Relaxed structures: R-3m BaSiF6(10-10) on P2/c ScTaO4(010)

1 cell of BaSiF6(10-10) on 2 of ScTaO4(010), with [0001] along [101]; the film is strained by +2.7% and −3.5% in the plane and +0.5% along its normal. The learned potential PET-MAD placed the film on the substrate, for up to three pairs of terminations. DFT then relaxed up to 6 Å on each side of the interface, with the rest of the substrate held and the rest of the film rigid, and the same atoms of each slab alone.

The interface (9 Ba, 54 F, 64 O, 16 Sc, 9 Si and 16 Ta atoms), relaxed in r2SCAN+rVV10:
168
Lattice="-4.6735 5.1068 0 -4.9332 -5.1068 0 0 0 56" pbc="T T F"
O -3.641 -2.82 7.068
O -6.046 0.28 7.069
O -1.242 0.28 7.069
O -3.511 2.287 7.068
Sc -4.843 -1.269 7.678
Sc -4.713 3.837 7.678
Ta -7.182 1.281 8.156
Ta -2.379 1.281 8.156
O -6.194 -2.278 8.689
O -8.296 -0.264 8.693
O -3.493 -0.264 8.693
O -6.064 2.829 8.689
O -3.544 -2.838 9.84
O -6.137 0.292 9.842
O -1.334 0.292 9.842
O -3.414 2.269 9.84
Ta -7.237 -1.275 10.301
Ta -2.434 -1.275 10.301
Sc -4.9 -3.831 11.059
Sc -4.771 1.276 11.059
O -5.994 -2.083 11.457
O -8.484 -0.47 11.458
O -3.68 -0.47 11.458
O -5.865 3.024 11.457
O -3.746 -3.035 12.734
O -5.926 0.482 12.734
O -1.123 0.482 12.734
O -3.616 2.072 12.734
Sc -4.836 -1.277 13.09
Sc -4.706 3.83 13.09
Ta -7.173 1.277 13.914
Ta -2.369 1.277 13.914
O -6.214 -2.226 14.323
O -8.261 -0.328 14.323
O -3.458 -0.328 14.323
O -6.084 2.881 14.323
O -3.523 -2.881 15.52
O -6.149 0.328 15.52
O -1.346 0.328 15.52
O -3.393 2.226 15.52
Ta -7.238 -1.277 15.928
Ta -2.434 -1.277 15.928
Sc -4.901 -3.83 16.753
Sc -4.771 1.277 16.753
O -5.991 -2.072 17.108
O -8.484 -0.482 17.108
O -3.681 -0.482 17.108
O -5.861 3.035 17.108
O -3.746 -3.035 18.409
O -5.926 0.482 18.409
O -1.123 0.482 18.409
O -3.616 2.072 18.409
Sc -4.836 -1.277 18.765
Sc -4.706 3.83 18.765
Ta -7.173 1.277 19.589
Ta -2.369 1.277 19.589
O -6.214 -2.226 19.998
O -8.261 -0.328 19.998
O -3.458 -0.328 19.998
O -6.084 2.881 19.998
O -3.523 -2.881 21.195
O -6.149 0.328 21.195
O -1.346 0.328 21.195
O -3.393 2.226 21.195
Ta -7.238 -1.277 21.604
Ta -2.434 -1.277 21.604
Sc -4.901 -3.83 22.428
Sc -4.771 1.277 22.428
O -5.991 -2.072 22.784
O -8.484 -0.482 22.784
O -3.681 -0.482 22.784
O -5.861 3.035 22.784
O -3.752 -3.019 24.07
O -5.927 0.48 24.077
O -1.111 0.478 24.089
O -3.607 2.073 24.072
Sc -4.704 3.821 24.432
Sc -4.837 -1.27 24.466
Ta -7.187 1.277 25.23
Ta -2.357 1.288 25.246
O -6.21 -2.237 25.681
O -8.282 -0.305 25.652
O -3.451 -0.298 25.667
O -6.088 2.869 25.662
O -3.434 2.285 26.842
O -3.542 -2.894 26.866
O -6.165 0.335 26.86
O -1.338 0.32 26.921
Ta -2.394 -1.339 27.332
Ta -7.316 -1.199 27.346
Sc -4.689 1.197 27.895
Sc -4.993 -3.715 27.991
O -3.674 -0.502 28.339
O -6.101 -2.06 28.416
O -8.467 -0.279 28.529
O -5.913 2.827 28.512
F -3.415 1.682 29.674
F -1.056 0.994 29.978
F -2.722 -0.454 30.747
Ba -4.787 3.729 30.903
Si -2.435 1.148 31.016
F -7.037 -2.329 31.299
F -4.05 -2.647 31.652
F -3.84 1.267 31.923
F -6.409 1.875 32.037
F -8.08 0.248 32.346
F -1.48 0.713 32.333
Si -3.176 -3.269 32.925
Ba -5.471 -0.726 32.987
F -2.888 -1.679 33.504
F -4.549 3.443 33.717
F -4.587 -3.309 33.849
F -7.003 1.172 34.237
F -7.254 -2.287 34.366
F -4.021 1.162 34.441
Ba -1.495 0.187 35.07
Si -3.849 2.728 35.078
F -8.598 -0.817 35.769
F -5.421 -0.784 35.772
F -5.374 2.645 35.764
F -3.17 2.004 36.448
F -4.933 -3.068 36.454
F -3.221 -1.42 36.459
Si -4.752 -1.517 37.146
Ba -7.089 1.035 37.145
F -6.283 -1.611 37.834
F -4.574 0.034 37.839
F -1.397 0.067 37.842
F -4.079 -2.252 38.518
F -8.803 -0.568 38.529
F -5.582 2.89 38.524
Si -0.727 -0.666 39.216
Ba -3.064 1.887 39.215
F -5.483 -4.222 39.909
F -2.258 -0.76 39.904
F -6.979 0.918 39.912
F -6.49 -1.365 40.594
F -4.779 0.283 40.599
F -4.728 3.706 40.587
Ba -3.973 -2.369 41.285
Si -6.309 0.185 41.286
F -7.841 0.092 41.973
F -6.132 1.736 41.979
F -2.954 1.769 41.982
F -5.688 -3.973 42.669
F -5.637 -0.55 42.657
F -2.466 -0.514 42.664
Si -2.288 1.033 43.352
Ba -4.613 3.584 43.377
F -3.824 0.949 44.04
F -7.04 -2.537 44.062
F -3.928 -2.388 44.158
F -1.607 0.288 44.722
F -8.12 0.42 44.709
F -6.377 2.053 44.739
Ba -5.601 -0.603 45.446
Si -3.217 -3.18 45.48
F -4.748 -3.261 46.208
F -3.036 -1.646 46.232
F -4.403 3.407 46.159
F -7.195 1.142 46.762
F -7.146 -2.339 46.906
F -3.964 1.116 46.852
Ba -1.403 0.098 47.419
Si -3.783 2.671 47.605
F -5.334 2.615 48.212
F -8.544 -0.907 48.268
F -3.08 1.867 48.899

The strained slab of R-3m BaSiF6(10-10) alone (9 Ba, 54 F and 9 Si atoms), relaxed in r2SCAN+rVV10:
72
Lattice="-4.6735 5.1068 0 -4.9332 -5.1068 0 0 0 33.6" pbc="T T F"
F -3.051 1.906 7.149
F -5.728 -3.947 7.835
F -2.514 -0.428 7.78
Si -2.346 1.103 8.438
Ba -4.732 3.671 8.608
F -3.913 1.004 9.143
F -7.098 -2.452 9.195
F -3.871 -2.472 9.269
F -8.031 0.316 9.795
F -6.319 1.933 9.822
F -1.724 0.366 9.883
Si -3.176 -3.259 10.549
Ba -5.469 -0.727 10.582
F -4.688 -3.387 11.29
F -2.948 -1.753 11.318
F -4.529 3.487 11.295
F -7.139 1.056 11.872
F -7.245 -2.275 11.983
F -4.03 1.204 11.964
Ba -1.523 0.19 12.646
Si -3.848 2.742 12.665
F -5.382 2.644 13.348
F -8.607 -0.818 13.353
F -5.429 -0.785 13.357
F -4.941 -3.068 14.038
F -3.229 -1.42 14.044
F -3.178 2.003 14.032
Si -4.76 -1.518 14.73
Ba -7.097 1.035 14.73
F -6.291 -1.611 15.418
F -4.582 0.033 15.423
F -1.405 0.066 15.426
F -4.087 -2.252 16.102
F -8.811 -0.569 16.114
F -5.59 2.889 16.108
Si -0.735 -0.667 16.8
Ba -3.072 1.886 16.799
F -5.491 -4.222 17.493
F -2.266 -0.76 17.488
F -6.987 0.918 17.496
F -6.498 -1.366 18.178
F -4.787 0.282 18.183
F -4.736 3.705 18.172
Ba -3.981 -2.37 18.869
Si -6.318 0.185 18.87
F -7.849 0.091 19.558
F -6.14 1.736 19.563
F -2.962 1.769 19.566
F -5.645 -0.55 20.242
F -2.474 -0.515 20.248
F -5.696 -3.974 20.253
Si -2.296 1.032 20.937
Ba -4.621 3.583 20.961
F -7.048 -2.538 21.646
F -3.832 0.948 21.624
F -3.936 -2.389 21.742
F -1.615 0.287 22.306
F -8.128 0.42 22.293
F -6.385 2.053 22.323
Ba -5.609 -0.604 23.03
Si -3.225 -3.181 23.064
F -4.411 3.406 23.744
F -4.756 -3.262 23.792
F -3.044 -1.647 23.816
F -7.203 1.141 24.346
F -3.972 1.115 24.436
F -7.154 -2.34 24.49
Ba -1.411 0.097 25.003
Si -3.791 2.671 25.189
F -5.342 2.614 25.796
F -8.553 -0.908 25.852
F -3.088 1.866 26.483
